Relaxed surfaces of AlMn4B5 (Cmcm)

Miller indices refer to the conventional cell with roughly a = 3.0 Å, b = 40.4 Å, c = 3.0 Å. A slab's termination, or an adsorbate's site, needn't be the most stable one. Unless it was free, the lattice is the bulk crystal's, which may come from another functional.

A (010) slab (2 Al, 10 B and 8 Mn atoms, net moment 18.9 μB), relaxed in r2SCAN:
20
Lattice="2.9733 0 0 0 2.9486 0 0 0 32.5741" pbc="T T F"
Al 0 2.211 7.076
Mn 1.487 0.737 8.701
B 0 2.211 9.372
B 0 0.737 10.292
Mn 1.487 2.211 11.149
B 0 0.737 12.014
B 0 2.211 12.979
Mn 1.487 0.737 13.56
Mn 0 2.211 15.172
B 1.487 0.737 15.771
B 1.487 2.211 16.803
Mn 0 0.737 17.402
Mn 1.487 2.211 19.014
B 0 0.737 19.595
B 0 2.211 20.56
Mn 1.487 0.737 21.425
B 0 2.211 22.282
B 0 0.737 23.203
Mn 1.487 2.211 23.873
Al 0 0.737 25.498

A (010) slab with Al2 beyond the crystal's formula (6 Al, 20 B and 16 Mn atoms, net moment 35.4 μB), relaxed in r2SCAN:
42
Lattice="2.9733 0 0 0 5.8973 0 0 0 36.0844" pbc="T T F"
Al 0 0.736 7.234
Al 1.487 2.309 8.861
Al 1.487 5.062 8.862
Mn 0 0.737 10.425
Mn 0 3.686 10.52
B 1.487 2.21 11.127
B 1.487 5.161 11.127
B 1.487 0.737 12.03
B 1.487 3.686 12.052
Mn 0 2.206 12.906
Mn 0 5.165 12.907
B 1.487 0.737 13.762
B 1.487 3.686 13.771
B 1.487 2.21 14.73
B 1.487 5.161 14.73
Mn 0 0.737 15.313
Mn 0 3.686 15.314
Mn 1.487 2.211 16.927
Mn 1.487 5.161 16.926
B 0 0.737 17.527
B 0 3.686 17.527
B 0 2.211 18.558
B 0 5.16 18.557
Mn 1.487 0.738 19.158
Mn 1.487 3.685 19.158
Mn 0 2.211 20.771
Mn 0 5.16 20.771
B 1.487 0.739 21.354
B 1.487 3.685 21.354
B 1.487 2.212 22.322
B 1.487 5.16 22.313
Mn 0 0.742 23.178
Mn 0 3.681 23.178
B 1.487 5.16 24.032
B 1.487 2.212 24.054
B 1.487 0.738 24.957
B 1.487 3.685 24.957
Mn 0 5.16 25.565
Mn 0 2.212 25.659
Al 1.487 0.64 27.223
Al 1.487 3.784 27.223
Al 0 2.213 28.851

A (010) slab with Al2 beyond the crystal's formula (4 Al, 10 B and 8 Mn atoms, net moment 18.3 μB), relaxed in r2SCAN:
22
Lattice="2.9733 0 0 0 2.9486 0 0 0 36.0844" pbc="T T F"
Al 0 0.737 6.959
Al 1.487 2.211 8.853
Mn 0 0.737 10.473
B 1.487 2.211 11.118
B 1.487 0.737 12.041
Mn 0 2.211 12.904
B 1.487 0.737 13.766
B 1.487 2.211 14.73
Mn 0 0.737 15.313
Mn 1.487 2.211 16.927
B 0 0.737 17.526
B 0 2.211 18.558
Mn 1.487 0.737 19.157
Mn 0 2.211 20.772
B 1.487 0.737 21.355
B 1.487 2.211 22.319
Mn 0 0.737 23.18
B 1.487 2.211 24.044
B 1.487 0.737 24.966
Mn 0 2.211 25.612
Al 1.487 0.737 27.232
Al 0 2.211 29.126
